Relaxed structures from a DFT study of an O vacancy in amorphous In-Ga-Zn oxide (In:Ga:Zn = 1:1:4)

They can include metastable forms and reference structures, such as a clean host or a free molecule. Learned potentials proposed many of the starting structures, and made any amorphous part.

A periodic cell (Ga12In12O83Zn48), relaxed in r2SCAN:
155
Lattice="12.5053 0 0 0 12.5053 0 0 0 12.5053" pbc="T T T"
O 1.204 1.856 0.227
O 0.458 7.775 0.159
Zn 11.113 7.306 0.39
In 7.798 5.481 0.545
Ga 3.692 5.168 0.613
O 9.933 5.71 0.568
Zn 3.521 8.491 0.593
O 5.386 11.07 0.59
O 10.502 12.169 0.723
O 5.458 8.044 0.762
Zn 6.676 9.636 0.872
O 1.782 5.207 1.006
O 6.038 2.783 1.098
Ga 7.464 1.644 1.2
In 10.837 1.795 1.172
O 0.526 11.161 1.181
Zn 0.864 9.299 1.317
Zn 1.206 3.416 1.404
Zn 1.434 0.358 1.537
O 8.963 2.612 1.668
O 3.244 0.671 2.067
O 11.787 3.54 2.107
O 2.354 8.283 2.13
Zn 1.157 6.628 2.191
In 5.02 12.175 2.231
Zn 10.68 5.101 2.309
O 4.307 5.213 2.398
O 7.105 5.867 2.428
O 11.704 6.765 2.409
Zn 5.931 4.096 2.513
Zn 5.507 7.007 2.458
O 12.279 0.883 2.631
O 6.976 0.549 2.665
O 7.132 9.421 2.687
In 11.413 11.458 2.704
O 12.075 9.442 3.17
O 1.851 3.168 3.37
Zn 8.801 3.201 3.568
O 9.556 11.154 3.61
Ga 11.131 7.901 3.732
Zn 2.893 1.534 3.798
O 9.311 7.979 3.808
In 12.309 2.68 3.927
Zn 3.063 4.669 3.908
O 9.591 4.959 3.933
Ga 8.518 9.654 3.875
Zn 8.623 0.279 4.001
O 6.918 3.331 3.98
Zn 8.178 6.331 4.014
Zn 2.929 8.039 3.971
O 9.954 1.737 4.127
O 1.841 6.276 4.141
O 4.878 7.872 4.088
O 5.013 11.305 4.086
Zn 5.837 9.572 4.176
Zn 6.19 1.519 4.269
O 4.477 2.193 4.677
Zn 0.6 9.786 4.837
O 2.37 0.137 5.094
O 2.455 9.495 5.163
O 12.13 11.402 5.248
O 11.977 7.452 5.318
Zn 3.562 11.137 5.326
O 6.83 5.887 5.447
O 7.451 9.948 5.369
Zn 5.865 4.089 5.453
O 12.129 4.399 5.459
O 4.136 5.102 5.546
Ga 0.589 5.997 5.485
O 7.406 0.681 5.565
O 12.34 1.744 5.762
Zn 10.176 4.779 5.802
Zn 5.019 6.894 5.796
Ga 0.789 0.159 5.988
Zn 10.386 1.63 6.011
Zn 4.164 1.955 6.533
O 10.06 9.229 6.531
Zn 10.647 11.078 6.531
In 6.7 11.525 6.608
O 9.417 3.195 6.783
O 2.363 2.934 6.95
O 4.807 10.649 6.9
O 5.975 2.921 7.039
Zn 0.413 3.219 7.029
O 9.456 6.166 6.952
Zn 11.872 8.565 7.01
O 9.734 0.2 7.109
Zn 3.014 4.739 7.089
Ga 7.625 6.094 7.098
O 1.3 5.827 7.228
O 4.109 7.815 7.33
O 7.065 7.824 7.348
In 2.127 8.826 7.319
In 7.821 1.853 7.437
Ga 8.529 8.943 7.448
O 0.993 0.232 7.783
O 4.014 0.857 8.107
O 7.424 10.241 8.136
Zn 2.211 1.558 8.394
In 5.591 9.055 8.369
O 11.404 10.789 8.378
O 6.819 0.306 8.476
O 7.047 5.152 8.529
Zn 3.89 11.486 8.456
Zn 10.146 3.533 8.634
O 11.973 2.959 8.672
Zn 5.583 3.915 8.688
Zn 10.126 6.644 8.704
O 11.819 7.562 8.777
O 2.389 10.376 8.798
O 3.878 4.877 8.877
Ga 0.792 6.439 8.944
In 10.379 0.205 9.119
Zn 3.854 6.796 9.107
Zn 0.646 11.403 9.111
O 9.086 1.96 9.268
O 9.148 8.355 9.267
O 2.111 7.669 9.391
Zn 5.286 0.991 9.613
O 9.921 5.098 9.791
Zn 7.388 11.308 9.774
In 10.963 9.442 9.933
O 5.337 10.773 9.859
O 5.27 7.731 9.992
O 2.09 2.356 10.108
O 6.059 2.69 10.149
Zn 7.953 5.365 10.135
Zn 2.704 4.187 10.27
O 1.015 5.251 10.337
O 9.338 11.319 10.253
O 12.06 0.314 10.412
Zn 1.96 9.312 10.49
In 0.099 2.335 10.615
Zn 7.946 2.192 10.8
O 0.224 10.195 10.769
O 4.136 0.404 11.139
Ga 8.514 8.486 11.102
O 7.561 6.936 11.435
Ga 4.465 11.127 11.498
O 8.127 4.029 11.58
Zn 10.152 4.395 11.613
Ga 5.496 7.049 11.657
O 10.234 8.566 11.743
O 11.039 2.769 11.844
Zn 5.562 3.406 11.843
Zn 1.478 6.409 11.825
O 7.706 9.985 11.788
Zn 2.961 1.712 11.857
O 3.132 9.902 11.867
O 3.579 3.66 12.001
O 3.471 6.718 12.034
Zn 12.083 11.617 11.996
O 7.807 0.78 12.125
Zn 8.919 11.656 12.139
O 5.677 5.34 12.401

A periodic cell (Ga12In12O83Zn48), relaxed in HSE06:
155
Lattice="12.5053 0 0 0 12.5053 0 0 0 12.5053" pbc="T T T"
O 1.208 1.845 0.242
O 0.459 7.751 0.165
Zn 11.114 7.289 0.418
In 7.797 5.516 0.535
Ga 3.696 5.173 0.604
O 9.924 5.703 0.585
Zn 3.517 8.489 0.578
O 5.396 11.085 0.594
O 10.495 12.187 0.691
O 5.443 8.043 0.752
Zn 6.656 9.627 0.901
O 1.79 5.198 1.005
O 6.042 2.803 1.102
Ga 7.453 1.656 1.213
In 10.838 1.801 1.165
O 0.506 11.158 1.153
Zn 0.866 9.302 1.278
Zn 1.201 3.409 1.414
Zn 1.419 0.353 1.542
O 8.972 2.58 1.687
O 3.226 0.64 2.096
O 11.782 3.526 2.128
O 2.344 8.298 2.115
Zn 1.157 6.633 2.171
In 5.005 12.178 2.226
Zn 10.685 5.098 2.326
O 4.308 5.214 2.382
O 7.112 5.874 2.417
O 11.701 6.772 2.412
Zn 5.94 4.113 2.506
Zn 5.52 7.019 2.452
O 12.241 0.858 2.625
In 11.361 11.444 2.604
O 6.944 0.557 2.663
O 7.124 9.329 2.698
O 12.054 9.466 3.163
O 1.84 3.147 3.381
O 9.53 11.145 3.528
Zn 8.801 3.192 3.578
Ga 11.139 7.912 3.732
Zn 2.894 1.518 3.821
O 9.325 7.986 3.818
In 12.304 2.649 3.926
Zn 3.057 4.67 3.886
O 9.582 4.953 3.936
Ga 8.51 9.645 3.857
Zn 8.625 0.267 3.997
O 6.913 3.344 3.982
Zn 8.182 6.335 4.009
Zn 2.921 8.045 3.952
O 4.983 11.274 4.046
O 9.944 1.728 4.149
O 1.836 6.272 4.128
O 4.863 7.865 4.082
Zn 5.836 9.565 4.173
Zn 6.203 1.53 4.277
O 4.481 2.158 4.694
Zn 0.63 9.868 4.768
O 2.351 0.122 5.118
O 2.448 9.5 5.143
O 11.957 7.411 5.304
O 7.446 9.989 5.329
Zn 3.565 11.135 5.313
O 12.137 11.39 5.336
O 12.129 4.389 5.446
Zn 5.877 4.1 5.461
O 4.132 5.088 5.534
O 6.833 5.905 5.462
Ga 0.589 5.982 5.467
O 7.417 0.677 5.566
O 12.338 1.744 5.76
Zn 10.177 4.761 5.8
Zn 5.001 6.881 5.776
Ga 0.783 0.167 6.023
Zn 10.386 1.608 6.026
Zn 4.17 1.966 6.551
O 10.074 9.212 6.573
Zn 10.671 11.054 6.602
In 6.717 11.519 6.591
O 9.409 3.177 6.785
O 4.831 10.652 6.889
O 2.362 2.93 6.964
O 5.984 2.937 7.044
Zn 0.41 3.227 7.019
O 9.462 6.137 6.967
Zn 11.886 8.507 6.978
O 9.748 0.184 7.134
Zn 3.017 4.731 7.083
Ga 7.635 6.112 7.105
O 1.298 5.807 7.211
O 4.124 7.829 7.317
In 2.119 8.825 7.298
In 7.815 1.855 7.428
O 7.113 7.842 7.373
Ga 8.575 8.946 7.535
O 0.958 0.262 7.815
O 3.998 0.857 8.117
O 7.426 10.246 8.124
In 5.612 9.052 8.347
O 6.78 0.327 8.422
Zn 2.209 1.563 8.408
Zn 3.917 11.479 8.442
O 7.041 5.19 8.539
O 11.357 10.77 8.471
Zn 10.134 3.515 8.637
O 11.979 3.014 8.675
Zn 5.598 3.937 8.69
Zn 10.135 6.609 8.711
O 11.833 7.519 8.786
O 2.39 10.387 8.751
O 3.879 4.886 8.868
Ga 0.832 6.431 8.926
In 10.325 0.173 9.149
Zn 3.873 6.807 9.089
Zn 0.626 11.398 9.098
O 9.064 1.956 9.263
O 9.19 8.352 9.305
O 2.129 7.672 9.38
Zn 5.266 1.023 9.609
Zn 7.343 11.369 9.723
O 9.903 5.082 9.803
In 11.088 9.312 9.939
O 5.346 10.781 9.858
O 5.278 7.749 9.984
O 2.063 2.362 10.121
O 6.056 2.705 10.149
Zn 7.948 5.375 10.149
Zn 2.708 4.184 10.263
O 1.037 5.263 10.325
O 9.209 11.391 10.265
O 12.015 0.328 10.407
Zn 2.025 9.341 10.446
In 0.075 2.331 10.587
Zn 7.937 2.198 10.804
O 0.27 10.193 10.768
O 4.136 0.413 11.145
Ga 8.557 8.509 11.134
O 7.58 6.963 11.44
Ga 4.485 11.146 11.501
O 8.115 4.04 11.6
Zn 10.136 4.389 11.626
Ga 5.503 7.066 11.646
O 10.288 8.555 11.74
Zn 5.574 3.426 11.85
Zn 1.488 6.401 11.821
Zn 2.95 1.725 11.853
O 11.076 2.794 11.864
O 3.161 9.912 11.854
O 7.768 9.954 11.896
O 3.592 3.67 11.993
O 3.474 6.718 12.028
Zn 12.078 11.624 11.965
O 7.781 0.806 12.142
Zn 8.87 11.668 12.154
O 5.689 5.363 12.386

A periodic cell (Ga12In12O83Zn48), relaxed in r2SCAN:
155
Lattice="12.5053 0 0 0 12.5053 0 0 0 12.5053" pbc="T T T"
O 1.224 1.838 0.237
O 0.48 7.762 0.176
Zn 11.118 7.328 0.408
Ga 3.696 5.15 0.618
In 7.814 5.45 0.566
O 9.948 5.707 0.569
Zn 3.515 8.477 0.59
O 5.356 11.05 0.612
O 10.508 12.169 0.725
O 5.452 8.029 0.79
Zn 6.658 9.623 0.869
O 1.789 5.194 1.012
O 6.045 2.771 1.107
Ga 7.473 1.635 1.208
In 10.848 1.793 1.165
O 0.535 11.149 1.183
Zn 0.873 9.289 1.335
Zn 1.219 3.401 1.409
Zn 1.453 0.343 1.543
O 8.973 2.605 1.676
O 3.258 0.623 2.113
O 11.799 3.531 2.11
O 2.369 8.273 2.146
Zn 1.166 6.621 2.191
Zn 10.698 5.095 2.303
In 5.041 12.141 2.272
O 4.306 5.197 2.41
O 7.104 5.857 2.438
O 11.714 6.763 2.416
Zn 5.933 4.081 2.521
Zn 5.484 6.97 2.471
O 12.29 0.88 2.632
O 6.987 0.54 2.676
O 7.111 9.488 2.7
In 11.431 11.456 2.703
O 12.076 9.437 3.181
O 1.863 3.159 3.379
Zn 8.817 3.202 3.574
O 9.563 11.165 3.598
Ga 11.133 7.894 3.738
Zn 2.905 1.531 3.813
O 9.306 7.976 3.788
Ga 8.543 9.661 3.815
In 12.318 2.672 3.931
Zn 3.069 4.661 3.93
O 9.611 4.958 3.932
Zn 8.639 0.291 4.011
O 6.932 3.323 3.985
Zn 8.182 6.305 4.017
Zn 2.933 8.02 3.989
O 9.967 1.741 4.144
O 4.892 7.854 4.113
O 1.845 6.267 4.152
Zn 5.831 9.547 4.188
O 5.073 11.31 4.164
Zn 6.199 1.52 4.27
O 4.491 2.2 4.69
Zn 0.594 9.769 4.861
O 2.39 0.138 5.115
O 2.457 9.484 5.167
O 12.143 11.406 5.243
O 11.975 7.443 5.324
Zn 3.553 11.122 5.336
O 6.847 5.854 5.448
O 7.524 9.913 5.395
Zn 5.869 4.076 5.461
O 12.134 4.393 5.464
Ga 0.592 5.992 5.495
O 7.406 0.667 5.57
O 4.145 5.103 5.566
O 12.361 1.743 5.769
Zn 10.186 4.79 5.81
Zn 5.043 6.892 5.839
Ga 0.801 0.154 5.995
Zn 10.41 1.652 6.029
Zn 4.171 1.96 6.548
O 10.072 9.248 6.471
Zn 10.662 11.099 6.534
In 6.61 11.575 6.621
O 9.421 3.208 6.79
O 9.454 6.182 6.941
O 4.778 10.624 6.917
O 2.378 2.932 6.967
Zn 0.427 3.221 7.037
Zn 11.847 8.55 7.022
Ga 8.361 9.053 7.002
O 9.739 0.221 7.113
O 5.991 2.918 7.057
Zn 3.021 4.745 7.109
Ga 7.633 6.089 7.104
O 1.296 5.815 7.24
O 7.013 7.819 7.256
In 2.126 8.813 7.337
In 7.843 1.848 7.446
O 4.104 7.808 7.366
O 1.001 0.216 7.79
O 4.028 0.833 8.106
O 7.413 10.234 8.068
Zn 2.222 1.539 8.396
In 5.609 9.032 8.406
O 11.392 10.793 8.37
O 6.825 0.302 8.482
Zn 3.873 11.466 8.483
Zn 10.15 3.557 8.64
O 7.035 5.192 8.553
O 11.968 2.942 8.667
Zn 5.596 3.921 8.702
Zn 10.043 6.725 8.716
O 11.798 7.555 8.766
O 2.374 10.359 8.821
O 3.884 4.875 8.894
Ga 0.758 6.428 8.952
In 10.386 0.217 9.122
Zn 3.836 6.795 9.148
Zn 0.63 11.385 9.116
O 9.093 1.971 9.275
O 2.086 7.651 9.412
O 9.11 8.356 9.355
Zn 5.297 0.983 9.617
Zn 7.416 11.266 9.738
O 9.926 5.124 9.78
In 10.881 9.464 9.93
O 5.354 10.75 9.864
O 5.285 7.703 10.014
O 2.094 2.344 10.106
O 6.065 2.683 10.156
Zn 7.963 5.388 10.152
Zn 2.702 4.178 10.274
O 1.004 5.232 10.341
O 9.338 11.328 10.254
O 12.061 0.31 10.42
Zn 1.912 9.295 10.511
In 0.103 2.33 10.61
Zn 7.955 2.191 10.81
O 0.176 10.176 10.76
O 4.136 0.381 11.128
Ga 8.525 8.471 11.153
O 7.558 6.925 11.494
Ga 4.464 11.107 11.501
O 8.141 4.027 11.579
Zn 10.171 4.412 11.595
Ga 5.513 7.029 11.683
Zn 2.966 1.695 11.845
O 11.059 2.786 11.848
Zn 1.48 6.392 11.824
O 10.233 8.629 11.835
O 7.705 9.986 11.811
Zn 5.565 3.393 11.851
O 3.127 9.882 11.857
O 3.581 3.643 12.004
O 3.477 6.701 12.038
Zn 12.073 11.593 11.999
O 7.817 0.776 12.134
Zn 8.915 11.641 12.15
O 5.676 5.318 12.428

A periodic cell (Ga12In12O83Zn48), relaxed in HSE06:
155
Lattice="12.5053 0 0 0 12.5053 0 0 0 12.5053" pbc="T T T"
O 0.477 7.743 0.19
O 1.235 1.824 0.258
Zn 11.111 7.327 0.424
Ga 3.695 5.15 0.61
In 7.814 5.475 0.559
O 9.941 5.705 0.583
Zn 3.51 8.477 0.574
O 5.345 11.056 0.614
O 10.507 12.182 0.706
O 5.44 8.027 0.785
Zn 6.637 9.621 0.879
O 1.794 5.185 1.012
O 6.058 2.775 1.101
Ga 7.472 1.631 1.211
In 10.858 1.797 1.161
O 0.522 11.148 1.166
Zn 0.872 9.291 1.318
Zn 1.215 3.395 1.417
Zn 1.448 0.337 1.554
O 8.985 2.565 1.687
O 3.25 0.59 2.149
O 11.797 3.521 2.133
O 2.365 8.284 2.133
Zn 1.164 6.627 2.175
Zn 10.707 5.097 2.315
In 5.032 12.136 2.271
O 4.307 5.189 2.396
O 7.108 5.857 2.427
O 11.71 6.772 2.423
Zn 5.941 4.081 2.508
Zn 5.482 6.961 2.461
O 12.262 0.864 2.631
In 11.398 11.449 2.634
O 6.963 0.54 2.67
O 7.114 9.456 2.701
O 12.058 9.458 3.181
O 1.858 3.143 3.39
O 9.553 11.16 3.549
Zn 8.818 3.192 3.574
Ga 11.138 7.905 3.742
Zn 2.914 1.523 3.836
O 9.312 7.98 3.796
Ga 8.545 9.656 3.799
In 12.323 2.654 3.931
Zn 3.064 4.666 3.917
O 9.605 4.949 3.933
Zn 8.639 0.28 4.01
O 6.928 3.326 3.98
Zn 8.183 6.296 4.012
Zn 2.932 8.028 3.973
O 1.842 6.268 4.145
O 4.889 7.847 4.106
O 5.062 11.288 4.137
O 9.952 1.731 4.164
Zn 5.836 9.539 4.179
Zn 6.213 1.522 4.276
O 4.502 2.177 4.709
Zn 0.615 9.826 4.821
O 2.385 0.138 5.146
O 2.458 9.494 5.143
O 11.956 7.416 5.317
Zn 3.558 11.125 5.323
O 12.155 11.409 5.301
O 7.538 9.925 5.382
Zn 5.879 4.073 5.468
O 12.136 4.391 5.455
O 6.854 5.854 5.462
Ga 0.591 5.988 5.486
O 7.406 0.651 5.578
O 4.145 5.092 5.56
O 12.36 1.749 5.766
Zn 10.187 4.779 5.809
Zn 5.036 6.88 5.825
Ga 0.801 0.168 6.023
Zn 10.412 1.645 6.039
O 10.077 9.245 6.486
Zn 4.176 1.97 6.566
Zn 10.677 11.09 6.566
In 6.616 11.572 6.626
O 9.41 3.195 6.796
O 4.797 10.629 6.908
O 2.382 2.934 6.985
Zn 0.43 3.233 7.03
O 9.457 6.16 6.96
Zn 11.849 8.511 7.009
Ga 8.357 9.065 6.966
O 9.744 0.217 7.128
O 6.011 2.921 7.067
Zn 3.022 4.747 7.108
Ga 7.64 6.095 7.111
O 1.29 5.804 7.231
O 7.032 7.827 7.25
In 2.119 8.815 7.319
In 7.847 1.838 7.446
O 4.114 7.822 7.358
O 0.977 0.251 7.816
O 4.028 0.83 8.118
O 7.411 10.225 8.054
Zn 2.234 1.544 8.411
In 5.622 9.021 8.396
O 11.365 10.792 8.408
O 6.824 0.301 8.468
Zn 3.894 11.456 8.477
Zn 10.139 3.549 8.643
O 7.027 5.226 8.566
O 11.971 2.991 8.668
Zn 5.611 3.936 8.705
Zn 10.049 6.716 8.729
O 11.802 7.543 8.775
O 2.37 10.371 8.784
O 3.887 4.882 8.89
Ga 0.778 6.439 8.94
In 10.351 0.19 9.136
Zn 3.845 6.805 9.137
Zn 0.615 11.38 9.094
O 9.088 1.959 9.277
O 2.098 7.659 9.404
O 9.132 8.346 9.397
Zn 5.297 0.995 9.618
Zn 7.407 11.266 9.718
O 9.91 5.116 9.79
In 10.905 9.43 9.935
O 5.359 10.743 9.862
O 5.293 7.709 10.01
O 2.065 2.353 10.118
O 6.066 2.691 10.158
Zn 7.962 5.396 10.166
Zn 2.698 4.18 10.267
O 1.019 5.253 10.329
O 9.303 11.327 10.261
O 12.02 0.326 10.415
Zn 1.933 9.321 10.476
In 0.077 2.327 10.579
O 0.182 10.178 10.748
Zn 7.95 2.197 10.812
O 4.132 0.381 11.126
Ga 8.545 8.483 11.18
O 7.564 6.941 11.507
Ga 4.469 11.114 11.498
O 8.136 4.035 11.597
Zn 10.163 4.411 11.606
Ga 5.513 7.037 11.68
Zn 2.955 1.704 11.835
Zn 1.484 6.389 11.824
O 3.136 9.886 11.842
O 11.101 2.813 11.871
Zn 5.571 3.406 11.855
O 10.252 8.645 11.854
O 7.721 9.976 11.855
O 3.59 3.65 11.994
O 3.479 6.698 12.036
Zn 12.072 11.6 11.977
O 7.808 0.783 12.136
Zn 8.896 11.644 12.152
O 5.684 5.332 12.421
